Relaxed structures from a DFT study of gaseous [AlBr3]2; name: aluminium tribromide dimer

They can include metastable forms and fragments. An ion may have rearranged or come apart. Learned potentials proposed many of the starting structures.

The neutral form of (AlBr3)2 (2 Al and 6 Br atoms, singlet), relaxed in ωB97X-D3(BJ):
8
pbc="F F F"
Al -1.353 0.006 -0.897
Br -3.112 1.37 -0.777
Br -0.864 -0.868 1.289
Br -1.238 -1.649 -2.385
Al 1.337 0.03 0.92
Br 2.698 -1.608 0.265
Br 0.665 1.31 -1.002
Br 1.867 1.41 2.588

The cation of (AlBr3)2 (2 Al and 6 Br atoms, charge +1, doublet), relaxed in ωB97X-D3(BJ):
8
pbc="F F F"
Al -1.379 0.415 -0.536
Br -3.275 1.446 -0.877
Br -0.877 -0.355 1.667
Br -0.949 -1.479 -1.845
Al 1.321 -0.072 0.78
Br 1.542 -1.931 -0.627
Br 0.651 1.655 -0.726
Br 2.966 0.32 2.164

The anion of (AlBr3)2 (2 Al and 6 Br atoms, charge -1, doublet), relaxed in ωB97X-D3(BJ):
8
pbc="F F F"
Al 0.904 0.238 -1.001
Br 0.663 2.462 -1.438
Br 2.911 -0.326 -0.08
Br 0.223 -1.135 -2.688
Al -0.902 -0.238 0.998
Br -0.663 -2.461 1.441
Br -2.911 0.324 0.082
Br -0.225 1.135 2.687
